Relaxed structures from a DFT study of Al substituting for Co at the coincidence interface of B20 CoSi(001) with O-terminated α-quartz SiO2(0001)

They can include metastable forms and reference structures, such as a clean host or a free molecule. Learned potentials proposed many of the starting structures, and made any amorphous part.

A periodic cell (AlCo63Si64), relaxed in r2SCAN:
128
Lattice="0 8.7648 8.7648 8.7648 0 8.7648 8.7648 8.7648 0" pbc="T T T"
Co 5.019 5.026 0.639
Al 0.663 0.664 0.665
Co 3.76 2.86 1.546
Co 8.14 7.286 1.516
Co 10.304 8.204 2.726
Co 5.932 3.747 2.832
Co 1.544 3.76 2.861
Si 5.061 5.887 2.878
Co 5.897 8.104 2.853
Si 9.45 10.344 3.039
Si 3.703 3.703 3.704
Co 2.83 5.933 3.749
Co 7.217 5.946 3.725
Si 8.071 8.094 3.689
Co 2.86 1.545 3.762
Co 7.194 10.315 3.758
Co 5.026 0.638 5.021
Co 0.638 5.02 5.028
Co 5.024 5.025 5.026
Co 9.399 5.031 5.011
Co 5.01 9.399 5.033
Co 9.404 9.384 5.05
Si 5.887 2.877 5.062
Si 5.878 7.252 5.074
Si 10.264 7.255 5.066
Si 10.286 11.647 5.096
Co 3.747 2.831 5.934
Co 8.104 2.852 5.899
Si 2.876 5.061 5.889
Si 7.252 5.073 5.88
Co 3.723 7.218 5.948
Co 8.115 7.213 5.926
Co 12.5 7.208 5.926
Si 7.247 9.443 5.898
Si 11.65 9.443 5.901
Co 8.122 11.587 5.934
Co 5.946 3.723 7.219
Co 10.315 3.757 7.196
Si 9.442 5.896 7.249
Co 5.924 8.116 7.215
Co 10.311 8.12 7.212
Co 14.679 8.127 7.196
Co 5.924 12.501 7.209
Co 10.314 12.497 7.22
Si 5.072 5.879 7.253
Co 1.514 8.141 7.288
Si 5.064 10.264 7.256
Si 9.446 10.267 7.267
Si 13.836 10.272 7.254
Si 9.439 14.631 7.258
Co 7.286 1.515 8.142
Si 8.093 3.688 8.073
Co 2.851 5.898 8.106
Co 7.213 5.925 8.118
Co 11.586 5.932 8.124
Si 3.687 8.071 8.095
Si 8.075 8.075 8.077
Si 12.451 8.073 8.074
Co 7.211 10.311 8.121
Co 11.595 10.313 8.125
Si 12.469 12.448 8.077
Si 8.072 12.451 8.074
Co 7.194 14.68 8.128
Co 2.724 10.305 8.205
Co 5.031 5.01 9.4
Co 9.383 5.048 9.406
Si 5.896 7.248 9.444
Si 10.266 7.265 9.447
Si 14.63 7.257 9.441
Co 5.048 9.404 9.385
Co 9.401 9.402 9.403
Co 13.765 9.412 9.392
Si 10.269 11.63 9.45
Si 14.659 11.631 9.433
Si 5.899 11.651 9.445
Co 9.39 13.766 9.413
Si 10.343 3.038 9.452
Si 10.301 15.874 9.451
Co 8.203 2.725 10.306
Si 7.254 5.065 10.266
Si 11.646 5.094 10.288
Co 3.756 7.195 10.317
Co 8.119 7.211 10.313
Co 12.497 7.219 10.316
Si 7.265 9.446 10.268
Si 11.63 9.449 10.271
Si 15.873 9.45 10.303
Si 3.038 9.451 10.345
Co 8.123 11.596 10.314
Co 12.509 11.589 10.314
Si 7.253 13.837 10.274
Si 11.656 13.807 10.272
Co 5.932 8.123 11.588
Co 10.312 8.124 11.597
Si 5.094 10.287 11.648
Si 9.448 10.27 11.632
Co 10.312 12.51 11.59
Co 14.713 12.492 11.577
Si 13.834 14.641 11.636
Si 9.432 14.659 11.632
Si 9.443 5.899 11.652
Si 13.806 10.27 11.658
Si 8.075 12.469 12.45
Co 7.207 5.924 12.502
Si 8.072 8.072 12.453
Si 12.448 8.076 12.47
Co 7.219 10.314 12.499
Co 11.589 10.313 12.511
Si 12.458 12.458 12.46
Si 16.832 12.468 12.467
Co 11.575 14.714 12.493
Si 12.465 16.833 12.469
Si 10.272 7.253 13.838
Co 9.411 9.39 13.767
Si 14.64 11.635 13.836
Si 10.27 11.657 13.808
Co 13.777 13.778 13.779
Si 14.645 16.015 13.82
Si 7.256 9.439 14.632
Si 11.635 13.835 14.642
Si 16.015 13.819 14.647
Co 8.126 7.195 14.681
Si 11.63 9.432 14.661
Co 12.491 11.576 14.715
Si 9.449 10.302 15.875
Si 13.819 14.646 16.016
Si 12.467 12.466 16.834
Si 16.786 16.787 16.788

A periodic cell (AlCo80O84Si116), relaxed in r2SCAN with the first 53 atoms held:
281
Lattice="8.7644 0 0 -4.3822 17.5288 0 0.4487 0.4788 22.386" pbc="T T T"
Si 4.961 2.106 0.055
Si 5.24 7.024 0.192
Co 1.742 8.999 0.379
Si 0.798 11.449 0.407
Si 0.875 2.585 0.453
Si -3.545 15.672 0.505
Si 0.904 15.664 0.513
Co 1.72 0.313 0.612
Co 6.08 4.742 0.554
Co 1.71 4.808 0.555
Si 0.775 6.864 0.585
Co 6.117 9.206 0.722
Co 1.696 13.531 0.729
Co 6.09 0.322 0.773
Co -2.66 13.545 0.801
Si -0.496 4.602 1.247
Si 8.269 0.207 1.279
Si -0.508 8.976 1.32
Si 3.877 13.313 1.329
Si 3.868 0.141 1.441
Co 3.057 2.437 1.383
Si 3.843 4.599 1.356
Co -1.408 6.84 1.446
Co 3.075 6.915 1.446
Si 3.875 9.056 1.356
Co -1.292 11.284 1.366
Si -0.504 13.457 1.439
Co 7.423 2.461 1.516
Co 2.893 11.208 1.535
Co -1.381 15.606 1.588
Co 3.031 15.618 1.562
Si 5.923 9.866 20.24
Si 1.779 1.91 20.289
Si 1.935 6.838 20.293
Si 1.665 12.05 20.29
Si -2.712 14.77 20.303
Si 1.408 17.558 20.334
Si 5.902 5.007 20.362
O 5.599 11.293 20.96
O 2.257 5.487 21.055
O 2.32 0.68 21.152
O 5.605 1.396 21.216
O 0.958 2.953 21.24
O -2.026 13.551 21.185
O 5.63 6.295 21.336
O 5.339 15.816 21.296
O 1.158 16.252 21.252
O 1.503 8 21.426
O 6.083 8.739 21.401
O 1.635 10.843 21.438
O 1.351 13.187 21.415
O 6.093 3.86 21.544
Si -2.283 12.115 22.076
Co 0.841 1.571 2.685
Co 5.195 1.599 2.725
Si 1.709 3.802 2.695
Si 6.041 3.801 2.655
Co 0.839 5.941 2.716
Co 5.183 5.952 2.692
Si 1.687 8.197 2.696
Si 6.036 8.171 2.731
Co 0.754 10.283 2.695
Co 5.193 10.336 2.795
Si -2.739 12.511 2.776
Si 1.659 12.563 2.79
Co 0.805 14.725 2.835
Co 5.149 14.709 2.778
Si -2.724 16.946 2.779
Si 1.691 16.943 2.804
Si 3.055 1.593 3.547
Si -1.333 5.953 3.531
Si 3.064 5.976 3.548
Si -1.359 10.351 3.543
Si 7.453 1.593 3.562
Co -0.404 3.733 3.604
Co 3.934 3.725 3.604
Co -0.445 8.094 3.623
Co 3.936 8.115 3.644
Si 3.039 10.354 3.587
Si -1.355 14.727 3.633
Si 3.039 14.732 3.631
Co -0.464 12.477 3.663
Co 3.909 12.482 3.689
Co -0.446 16.878 3.677
Co 3.944 16.885 3.67
Co 1.735 0.282 4.926
Co 6.153 0.266 4.927
Si 5.285 2.415 4.908
Co 1.765 4.634 4.895
Co 6.132 4.631 4.877
Si 0.879 6.775 4.937
Si 5.248 6.763 4.935
Co 1.729 9.027 4.891
Co 6.094 9.021 4.902
Co -2.672 13.411 4.944
Si 0.88 2.408 4.955
Si 0.851 11.162 4.959
Si 5.234 11.174 4.992
Co 1.726 13.399 4.962
Si -3.548 15.56 5.005
Si 0.87 15.566 5.017
Si -0.489 4.602 5.74
Si -0.533 8.983 5.741
Si 3.879 0.213 5.774
Si 8.265 0.213 5.822
Co 3.032 2.458 5.809
Co 7.417 2.463 5.787
Si 3.902 4.573 5.759
Co -1.379 6.817 5.776
Co 3.016 6.819 5.816
Si 3.861 8.979 5.775
Co -1.39 11.223 5.842
Si -0.511 13.362 5.787
Si 3.846 13.368 5.832
Co -1.406 15.635 5.812
Co 2.963 11.23 5.853
Co 2.997 15.626 5.877
Co 5.253 1.528 7.008
Co 0.798 1.532 7.13
Co 0.864 5.897 7.092
Co 5.183 5.888 7.093
Si 1.697 8.137 7.139
Si 6.054 8.155 7.094
Co 0.811 10.252 7.062
Co 5.154 10.298 7.116
Co 0.809 14.688 7.116
Si 1.727 3.727 7.169
Si 6.109 3.723 7.206
Si -2.749 12.537 7.193
Co 5.122 14.725 7.162
Si -2.731 16.918 7.231
Si 1.647 12.507 7.345
Si 1.703 16.946 7.286
Si -1.41 14.666 7.787
Si 3.175 1.496 7.867
Si 7.383 1.533 7.93
Si 3.02 5.942 7.948
Si -1.278 5.994 7.918
Co -0.445 8.096 7.929
Si 2.988 10.312 7.938
Co -0.406 3.78 7.958
Co 3.894 8.085 8.045
Si -1.241 10.432 8.03
Co 3.883 12.515 8.033
Co -0.545 12.586 8.013
Si 2.921 14.714 7.997
Co -0.455 16.84 7.993
Co 3.967 3.644 8.065
Co 3.884 16.929 8.18
Co 6.203 4.757 9.233
Co 6.146 9.072 9.168
Co 1.856 0.439 9.271
Si 5.365 6.886 9.307
Co -2.715 13.39 9.324
Co 1.807 4.52 9.39
Si 0.85 6.8 9.406
Co 1.768 8.933 9.384
Co 0.684 11.114 9.44
Si 5.248 11.132 9.429
Co 5.179 0.974 9.497
Si 0.607 2.336 9.502
Co 1.616 16.083 9.476
Co 1.788 13.391 9.594
Co -0.465 14.798 9.711
Si -2.688 15.705 9.7
Co 7.12 2.657 9.802
Si 4.124 4.894 9.918
Co 3.948 15.015 9.891
Si -0.499 9.123 9.987
Co 2.928 11.111 9.977
Co -1.288 7.004 10.113
Si 7.416 0.227 10.174
Al 3.096 2.379 10.221
Si -0.466 4.71 10.169
Co 2.963 6.739 10.226
Si 4.013 9.073 10.156
Si -0.762 12.634 10.385
Si -0.643 17.028 10.426
Si 4.099 12.921 10.556
Si 5.633 2.139 11.314
Si 1.604 14.831 11.31
Si 1.506 10.053 11.381
Si 1.853 5.202 11.46
O 4.045 8.151 11.606
O 3.652 17.743 11.724
O 4.085 2.783 11.857
O 0.169 5.001 11.916
O -1.183 12.197 11.931
O 7.073 6.837 11.96
O -0.912 16.992 12.076
O 0.043 9.922 12.188
O 4.377 12.757 12.187
O 2.926 14.897 12.315
O 0.469 14.813 12.51
O 2.41 9.789 12.738
O 6.291 1.847 12.796
O 2.477 4.572 12.828
Si -0.82 5.968 12.932
Si -0.749 11.087 13.023
Si 7.675 1.005 13.093
Si 3.455 8.607 13.073
Si 3.608 13.733 13.226
Si -0.459 15.931 13.217
Si 3.518 3.44 13.297
O 0.132 1.942 13.619
O -1.955 10.311 13.728
O 7.162 4.89 13.84
O 2.747 7.337 13.772
O 0.2 6.793 13.86
O -1.666 15.152 13.933
O 2.739 2.255 14.032
O 4.54 9.17 14.09
O 0.158 11.782 14.149
O 2.552 12.853 14.052
O 4.673 4.109 14.152
O 4.601 14.473 14.217
O 0.348 16.779 14.317
O 2.944 17.487 14.261
Si 1.3 2.013 14.752
Si 1.495 7.071 14.768
Si 5.897 9.59 14.829
Si 6.048 4.492 14.924
Si 1.44 12.224 15.016
Si -2.754 14.574 14.96
Si 1.682 17.059 15.169
O 1.384 0.602 15.502
O 6.544 8.254 15.487
O -2.354 13.11 15.526
O 6.539 3.193 15.735
O 1.813 5.787 15.68
O 1.226 8.376 15.669
O 1.084 3.237 15.783
O 2.029 10.912 15.756
O 5.776 5.738 15.913
O 2.138 15.702 15.905
O 5.585 10.633 16.017
O 1.003 13.316 16.129
O 5.685 0.716 16.191
O -2.964 15.558 16.207
Si 6.103 7.164 16.609
Si 1.521 9.645 16.616
Si 1.432 4.555 16.656
Si 5.897 12.079 16.662
Si -3.034 17.077 16.722
Si 6.037 2.138 16.861
Si 1.468 14.649 16.925
O 4.75 7.666 17.337
O 4.518 12.589 17.332
O 0.136 10.03 17.363
O 0.105 4.9 17.505
O 4.336 17.247 17.524
O 4.725 2.729 17.567
O 2.704 4.369 17.625
O 0.162 15.335 17.566
O -1.709 17.291 17.62
O 7.301 7.001 17.684
O 2.667 9.281 17.682
O -1.696 11.931 17.768
O 7.238 1.929 17.909
O 2.585 14.28 18.034
Si 3.834 8.45 18.41
Si 3.779 3.593 18.546
Si -0.528 5.975 18.531
Si -0.622 10.94 18.455
Si -0.681 16.381 18.473
Si 8.173 0.803 18.601
Si 3.783 13.334 18.562
O 0.723 1.536 19.129
O 0.336 17.446 19.135
O 4.746 9.513 19.22
O 0.463 11.846 19.243
O 4.726 4.658 19.339
O 0.652 6.774 19.276
O 4.903 14.175 19.344
O 3.193 7.406 19.444
O -1.416 9.973 19.482
O 3.069 12.232 19.53
O -1.522 15.456 19.487
O 3.044 2.646 19.59
O 7.293 5.19 19.588
O 2.911 17.577 19.726

A periodic cell (AlCo80O84Si116), relaxed in r2SCAN with the first 53 atoms held:
281
Lattice="8.7644 0 0 -4.3822 17.5288 0 0.4487 0.4788 22.386" pbc="T T T"
Si 4.961 2.106 0.055
Si 5.24 7.024 0.192
Co 1.742 8.999 0.379
Si 0.798 11.449 0.407
Si 0.875 2.585 0.453
Si -3.545 15.672 0.505
Si 0.904 15.664 0.513
Co 1.72 0.313 0.612
Co 6.08 4.742 0.554
Co 1.71 4.808 0.555
Si 0.775 6.864 0.585
Co 6.117 9.206 0.722
Co 1.696 13.531 0.729
Co 6.09 0.322 0.773
Co -2.66 13.545 0.801
Si -0.496 4.602 1.247
Si 8.269 0.207 1.279
Si -0.508 8.976 1.32
Si 3.877 13.313 1.329
Si 3.868 0.141 1.441
Co 3.057 2.437 1.383
Si 3.843 4.599 1.356
Co -1.408 6.84 1.446
Co 3.075 6.915 1.446
Si 3.875 9.056 1.356
Co -1.292 11.284 1.366
Si -0.504 13.457 1.439
Co 7.423 2.461 1.516
Co 2.893 11.208 1.535
Co -1.381 15.606 1.588
Co 3.031 15.618 1.562
Si 5.923 9.866 20.24
Si 1.779 1.91 20.289
Si 1.935 6.838 20.293
Si 1.665 12.05 20.29
Si -2.712 14.77 20.303
Si 1.408 17.558 20.334
Si 5.902 5.007 20.362
O 5.599 11.293 20.96
O 2.257 5.487 21.055
O 2.32 0.68 21.152
O 5.605 1.396 21.216
O 0.958 2.953 21.24
O -2.026 13.551 21.185
O 5.63 6.295 21.336
O 5.339 15.816 21.296
O 1.158 16.252 21.252
O 1.503 8 21.426
O 6.083 8.739 21.401
O 1.635 10.843 21.438
O 1.351 13.187 21.415
O 6.093 3.86 21.544
Si -2.283 12.115 22.076
Co 0.836 1.571 2.686
Co 5.191 1.594 2.736
Si 1.707 3.803 2.689
Si 6.036 3.797 2.653
Co 0.837 5.947 2.71
Co 5.183 5.957 2.686
Si 1.688 8.203 2.693
Si 6.04 8.177 2.731
Co 0.755 10.289 2.697
Co 5.198 10.342 2.794
Si -2.733 12.517 2.781
Si 1.662 12.568 2.796
Co 0.806 14.726 2.843
Co 5.152 14.713 2.786
Si -2.723 16.949 2.781
Si 1.688 16.944 2.813
Si -1.332 5.956 3.526
Si 3.065 5.982 3.541
Si -1.356 10.36 3.545
Si 3.053 1.596 3.557
Si 7.442 1.595 3.57
Co -0.407 3.734 3.595
Co 3.934 3.722 3.603
Co -0.445 8.102 3.619
Co 3.939 8.123 3.639
Si 3.044 10.36 3.588
Si -1.349 14.737 3.642
Si 3.038 14.736 3.638
Co -0.461 12.486 3.675
Co 3.913 12.488 3.689
Co -0.448 16.881 3.693
Co 3.941 16.893 3.674
Co 1.738 0.289 4.931
Co 6.131 0.271 4.944
Si 0.876 2.414 4.947
Si 5.262 2.411 4.938
Co 1.757 4.642 4.873
Co 6.128 4.635 4.858
Si 0.88 6.785 4.926
Si 5.255 6.773 4.92
Co 1.732 9.036 4.888
Co 6.1 9.031 4.904
Si 0.855 11.167 4.967
Si 5.243 11.183 4.995
Co -2.653 13.419 4.957
Co 1.722 13.405 4.98
Si -3.541 15.572 5.002
Si 0.861 15.569 5.04
Si -0.498 4.606 5.725
Si 3.891 4.59 5.735
Si -0.528 8.989 5.739
Si 3.869 0.235 5.82
Si 8.24 0.219 5.827
Co 3.021 2.441 5.835
Co 7.398 2.468 5.798
Co -1.378 6.83 5.767
Co 3.016 6.836 5.798
Si 3.87 8.985 5.774
Co -1.381 11.239 5.85
Si -0.497 13.367 5.817
Si 3.857 13.363 5.826
Co -1.388 15.662 5.843
Co 2.97 11.227 5.853
Co 2.978 15.633 5.881
Co 5.209 1.521 7.066
Co 0.769 1.559 7.09
Si 1.699 3.752 7.119
Co 0.835 5.913 7.065
Co 5.207 5.916 7.062
Si 1.695 8.129 7.141
Si 6.055 8.151 7.104
Co 0.819 10.244 7.074
Co 5.177 10.306 7.126
Co 5.155 14.732 7.127
Si 6.099 3.738 7.172
Si -2.725 12.554 7.225
Co 0.788 14.695 7.18
Si -2.703 16.978 7.189
Si 1.647 16.951 7.323
Si 1.643 12.477 7.362
Si -1.439 14.681 7.806
Co -0.416 3.784 7.947
Co 3.957 3.757 7.919
Si -1.293 5.999 7.918
Si 3.053 5.954 7.927
Co -0.456 8.105 7.939
Si 2.996 10.289 7.926
Si 2.96 14.69 7.932
Si 7.4 1.54 7.974
Co 3.9 8.076 8.04
Si -1.244 10.405 7.99
Co 3.911 12.491 8.019
Si 3.195 1.617 8.074
Co -0.533 12.627 8.097
Co 3.93 16.901 8.127
Co -0.503 16.777 8.286
Co 1.705 0.442 9.209
Co 6.181 4.734 9.201
Co 6.136 9.06 9.186
Co 1.715 4.662 9.256
Si 5.314 6.811 9.328
Si 0.835 6.81 9.423
Co 1.773 8.917 9.392
Si 5.194 11.116 9.441
Co -2.66 13.478 9.416
Co 1.743 16.02 9.434
Si 0.783 2.474 9.511
Co 0.609 11.065 9.507
Co 1.895 13.382 9.523
Si -2.893 15.799 9.506
Co 5.455 0.861 9.587
Co 7.209 2.663 9.847
Si 4.049 4.692 9.921
Co 3.897 14.94 9.853
Si -0.491 9.091 10.005
Co 2.91 11.1 9.958
Al -0.248 14.565 9.96
Co 3.085 2.546 10.113
Co -1.313 6.99 10.136
Si 3.994 9.025 10.144
Si -0.494 4.732 10.165
Co 2.989 6.685 10.221
Si 3.189 17.613 10.188
Si -1.249 12.016 10.355
Si 3.508 0.223 10.477
Si 4.031 12.912 10.623
Si 1.918 14.767 11.255
Si 5.693 2.137 11.377
Si 1.911 5.102 11.409
Si 1.619 10.023 11.432
O 4.042 8.066 11.576
O 3.831 17.701 11.721
O 0.205 14.924 11.816
O 0.218 4.94 11.885
O 4.261 2.742 11.999
O 7.137 6.789 11.998
O -1.366 11.947 12.009
O -1.14 17.09 11.992
O 0.192 9.891 12.287
O 4.269 12.737 12.251
O 6.515 1.871 12.786
O 2.537 4.519 12.793
O 2.566 9.776 12.771
O 2.52 14.674 12.766
Si -0.678 5.963 12.938
Si -0.451 15.975 12.945
Si 7.868 1 13.079
Si 3.647 8.622 13.078
Si -0.546 11.083 13.112
Si 3.644 3.47 13.33
Si 3.661 13.701 13.391
O 0.338 1.931 13.572
O 0.48 6.812 13.678
O 4.923 9.268 13.79
O 0.648 16.719 13.841
O 0.519 12.05 13.854
O -1.417 15.117 13.904
O 7.353 4.984 13.992
O 3.018 7.446 13.989
O 4.805 14.641 13.982
O 4.785 4.27 14.106
O 2.903 2.349 14.206
O -1.473 10.349 14.181
O 3.127 17.507 14.28
O 3 12.786 14.532
Si 1.419 2.032 14.787
Si 1.644 7.051 14.766
Si 6.058 9.601 14.878
Si -2.62 14.596 14.861
Si 6.14 4.529 14.951
Si 1.75 17.042 14.986
Si 1.589 12.224 15.063
O -2.381 13.096 15.438
O 1.464 0.605 15.512
O 1.879 5.711 15.618
O 6.548 8.222 15.557
O 6.541 3.16 15.695
O 1.199 8.251 15.746
O 1.898 10.797 15.727
O 1.06 3.207 15.833
O 2.067 15.692 15.804
O 5.591 0.695 15.959
O 5.834 5.701 16.016
O 5.506 10.627 15.999
O 1.01 13.279 16.149
O -2.845 15.56 16.12
Si 1.466 9.554 16.649
Si 5.889 12.078 16.611
Si 1.452 4.544 16.654
Si 6.099 7.146 16.68
Si -2.972 17.054 16.703
Si 6.006 2.055 16.754
Si 1.474 14.651 16.889
O 4.72 7.65 17.349
O 4.546 12.604 17.33
O 0.101 9.946 17.408
O 4.733 2.658 17.537
O 0.129 4.956 17.485
O 4.409 17.164 17.536
O 2.726 4.348 17.621
O 0.182 15.315 17.572
O -1.669 17.277 17.621
O 2.651 9.277 17.7
O -1.667 11.915 17.684
O 7.22 1.758 17.767
O 7.273 7.03 17.782
O 2.634 14.327 17.966
Si 3.825 8.451 18.423
Si -0.627 10.938 18.445
Si 3.805 3.549 18.519
Si 3.791 13.356 18.541
Si -0.659 16.361 18.48
Si 8.19 0.742 18.571
Si -0.525 5.98 18.553
O 0.698 1.536 19.131
O 0.349 17.439 19.129
O 4.746 9.516 19.218
O 0.467 11.84 19.23
O 4.755 4.616 19.317
O 0.655 6.785 19.286
O 4.905 14.186 19.34
O 3.202 7.405 19.464
O -1.425 10.001 19.489
O 3.053 12.267 19.505
O -1.511 15.445 19.491
O 3.048 2.624 19.571
O 7.312 5.167 19.606
O 2.913 17.563 19.719

A periodic cell (AlCo80O84Si116), relaxed in r2SCAN with the first 53 atoms held:
281
Lattice="8.7644 0 0 -4.3822 17.5288 0 0.4487 0.4788 22.386" pbc="T T T"
Si 4.961 2.106 0.055
Si 5.24 7.024 0.192
Co 1.742 8.999 0.379
Si 0.798 11.449 0.407
Si 0.875 2.585 0.453
Si -3.545 15.672 0.505
Si 0.904 15.664 0.513
Co 1.72 0.313 0.612
Co 6.08 4.742 0.554
Co 1.71 4.808 0.555
Si 0.775 6.864 0.585
Co 6.117 9.206 0.722
Co 1.696 13.531 0.729
Co 6.09 0.322 0.773
Co -2.66 13.545 0.801
Si -0.496 4.602 1.247
Si 8.269 0.207 1.279
Si -0.508 8.976 1.32
Si 3.877 13.313 1.329
Si 3.868 0.141 1.441
Co 3.057 2.437 1.383
Si 3.843 4.599 1.356
Co -1.408 6.84 1.446
Co 3.075 6.915 1.446
Si 3.875 9.056 1.356
Co -1.292 11.284 1.366
Si -0.504 13.457 1.439
Co 7.423 2.461 1.516
Co 2.893 11.208 1.535
Co -1.381 15.606 1.588
Co 3.031 15.618 1.562
Si 5.923 9.866 20.24
Si 1.779 1.91 20.289
Si 1.935 6.838 20.293
Si 1.665 12.05 20.29
Si -2.712 14.77 20.303
Si 1.408 17.558 20.334
Si 5.902 5.007 20.362
O 5.599 11.293 20.96
O 2.257 5.487 21.055
O 2.32 0.68 21.152
O 5.605 1.396 21.216
O 0.958 2.953 21.24
O -2.026 13.551 21.185
O 5.63 6.295 21.336
O 5.339 15.816 21.296
O 1.158 16.252 21.252
O 1.503 8 21.426
O 6.083 8.739 21.401
O 1.635 10.843 21.438
O 1.351 13.187 21.415
O 6.093 3.86 21.544
Si -2.283 12.115 22.076
Co 0.836 1.567 2.683
Co 5.189 1.591 2.733
Si 1.704 3.8 2.688
Si 6.033 3.794 2.652
Co 0.834 5.945 2.71
Co 5.179 5.954 2.686
Si 1.685 8.2 2.693
Si 6.035 8.173 2.731
Co 0.751 10.286 2.697
Co 5.191 10.337 2.793
Si -2.738 12.511 2.779
Si 1.655 12.563 2.793
Co 0.802 14.724 2.843
Co 5.153 14.709 2.785
Si -2.723 16.944 2.782
Si 1.685 16.94 2.812
Si -1.336 5.952 3.526
Si 3.059 5.98 3.543
Si -1.363 10.352 3.544
Si 3.05 1.588 3.556
Si 7.441 1.588 3.565
Co -0.409 3.727 3.592
Co 3.93 3.717 3.601
Co -0.451 8.096 3.616
Co 3.934 8.119 3.639
Si 3.035 10.353 3.591
Si -1.353 14.731 3.648
Si 3.038 14.73 3.634
Co -0.466 12.478 3.675
Co 3.907 12.481 3.685
Co -0.453 16.873 3.7
Co 3.944 16.883 3.674
Co 1.736 0.274 4.935
Co 6.133 0.263 4.94
Si 0.871 2.401 4.944
Si 5.254 2.4 4.932
Co 1.748 4.636 4.87
Co 6.121 4.629 4.854
Si 0.87 6.778 4.928
Si 5.243 6.767 4.922
Co 1.716 9.025 4.888
Co 6.093 9.023 4.905
Si 0.843 11.158 4.972
Si 5.223 11.167 4.993
Co -2.662 13.402 4.954
Co 1.714 13.4 4.971
Si -3.533 15.559 5.011
Si 0.86 15.566 5.034
Si -0.505 4.593 5.72
Si 3.878 4.584 5.731
Si -0.532 8.975 5.74
Si 3.854 0.215 5.833
Si 8.247 0.208 5.819
Co 3.015 2.431 5.828
Co 7.394 2.455 5.795
Co -1.391 6.817 5.769
Co 3.002 6.835 5.804
Si 3.849 8.976 5.777
Co -1.4 11.227 5.846
Si -0.522 13.359 5.824
Si 3.853 13.353 5.822
Co 2.959 11.212 5.862
Co -1.392 15.623 5.88
Co 2.993 15.617 5.875
Co 0.766 1.541 7.089
Co 5.212 1.52 7.058
Si 1.689 3.737 7.112
Co 0.825 5.899 7.063
Co 5.191 5.902 7.062
Si 1.679 8.135 7.15
Si 6.037 8.135 7.116
Co 0.784 10.264 7.093
Co 5.15 10.279 7.116
Co 0.794 14.681 7.142
Co 5.143 14.704 7.142
Si 6.083 3.724 7.154
Si -2.755 12.53 7.202
Si -2.719 16.936 7.213
Si 1.649 12.548 7.274
Si 1.685 16.957 7.28
Co 3.942 3.74 7.91
Co -0.426 3.753 7.942
Si 3.041 5.948 7.929
Si 7.45 5.952 7.907
Co -0.48 8.059 7.928
Si -1.356 14.692 7.927
Si 7.396 1.532 7.977
Si 2.999 10.297 7.968
Si -1.333 10.351 7.967
Co 3.878 12.471 8.039
Si 2.953 14.692 7.953
Si 3.178 1.604 8.067
Co 3.886 8.082 8.079
Co -0.558 12.496 8.132
Co -0.44 16.886 8.131
Co 3.901 16.903 8.123
Co 1.693 0.416 9.208
Co 1.708 4.637 9.25
Co 6.156 4.683 9.196
Co 6.152 9.048 9.221
Si 5.288 6.772 9.324
Co -2.803 13.451 9.308
Si 0.819 6.773 9.409
Co 1.688 8.948 9.404
Al 0.86 11.204 9.393
Co 1.672 16.03 9.415
Si 0.784 2.448 9.513
Si 5.26 11.144 9.476
Co 5.403 0.863 9.591
Co 1.876 13.407 9.58
Si -2.791 15.779 9.725
Co 7.204 2.626 9.863
Si 4.029 4.657 9.917
Co 3.895 15.024 9.859
Si -0.506 8.876 10.039
Co -0.59 15.088 9.977
Co 3.09 2.519 10.104
Co -1.357 6.871 10.132
Co 3.038 11.042 10.087
Si -0.5 4.681 10.161
Co 2.973 6.668 10.218
Si 4.025 9.015 10.184
Si 3.146 17.591 10.198
Si -1.008 12.911 10.41
Si -0.897 17.585 10.493
Si 4.022 12.941 10.627
Si 1.676 14.797 11.283
Si 5.663 2.111 11.389
Si 1.916 5.074 11.405
Si 1.813 9.993 11.527
O 4.031 7.984 11.584
O 3.794 17.694 11.731
O 0.234 4.901 11.884
O -1.182 12.309 11.931
O 4.235 2.702 12.013
O 7.115 6.706 12.008
O 0.159 15.077 11.981
O 0.279 10.243 12.091
O -1.149 17.276 12.13
O 4.349 12.902 12.25
O 2.522 14.772 12.691
O 6.52 1.894 12.787
O 2.554 4.515 12.792
Si -0.647 5.93 12.938
O 2.448 9.485 12.944
Si -0.531 11.294 13.018
Si 7.866 1.012 13.087
Si 3.67 8.446 13.124
Si -0.499 16.126 13.07
Si 3.658 3.47 13.339
Si 3.637 13.814 13.371
O 0.356 1.929 13.569
O 0.516 6.816 13.638
O 4.922 9.18 13.781
O -1.554 10.419 13.892
O 7.42 4.958 14.02
O 3.109 7.246 14.044
O 0.457 12.143 13.956
O -1.493 15.268 13.999
O 0.605 16.831 13.99
O 4.828 4.27 14.076
O 4.733 14.751 14.056
O 2.913 2.387 14.256
O 3.128 17.544 14.306
O 2.962 12.844 14.466
Si 1.427 2.017 14.796
Si 1.663 7.003 14.764
Si 6.097 9.65 14.772
Si 6.159 4.566 14.947
Si -2.683 14.676 14.918
Si 1.598 12.274 15.094
Si 1.776 17.094 15.064
O -2.396 13.162 15.431
O 1.502 0.568 15.48
O 6.643 8.327 15.536
O 1.791 5.664 15.632
O 1.27 8.261 15.697
O 1.926 10.83 15.717
O 6.538 3.231 15.756
O 2.102 15.722 15.841
O 1.036 3.143 15.886
O 5.843 5.807 15.93
O 5.552 10.691 15.879
O 5.666 0.736 16.066
O 1.059 13.303 16.217
O -2.916 15.56 16.234
Si 6.145 7.229 16.631
Si 1.495 9.567 16.617
Si 5.896 12.109 16.579
Si 1.404 4.503 16.682
Si -3.001 17.087 16.729
Si 6.012 2.129 16.818
Si 1.498 14.693 16.929
O 4.768 7.72 17.322
O 4.543 12.593 17.321
O 0.12 9.95 17.376
O 4.693 2.699 17.538
O 0.084 4.918 17.508
O 4.351 17.272 17.494
O -1.658 11.909 17.647
O 0.187 15.358 17.577
O 2.681 4.363 17.656
O 7.305 7.051 17.742
O 2.664 9.288 17.684
O -1.706 17.306 17.662
O 7.194 1.886 17.883
O 2.655 14.365 18.01
Si 3.833 8.458 18.412
Si -0.621 10.932 18.419
Si 3.779 3.575 18.54
Si -0.532 5.99 18.546
Si 3.798 13.353 18.54
Si -0.673 16.385 18.492
Si 8.165 0.804 18.589
O 0.704 1.55 19.133
O 0.338 17.46 19.14
O 4.728 9.52 19.239
O 0.465 11.826 19.23
O 4.742 4.636 19.326
O 0.655 6.78 19.282
O 4.923 14.169 19.335
O 3.195 7.396 19.432
O -1.438 9.998 19.457
O 3.05 12.265 19.499
O -1.507 15.448 19.498
O 3.053 2.633 19.595
O 7.299 5.194 19.602
O 2.912 17.569 19.718
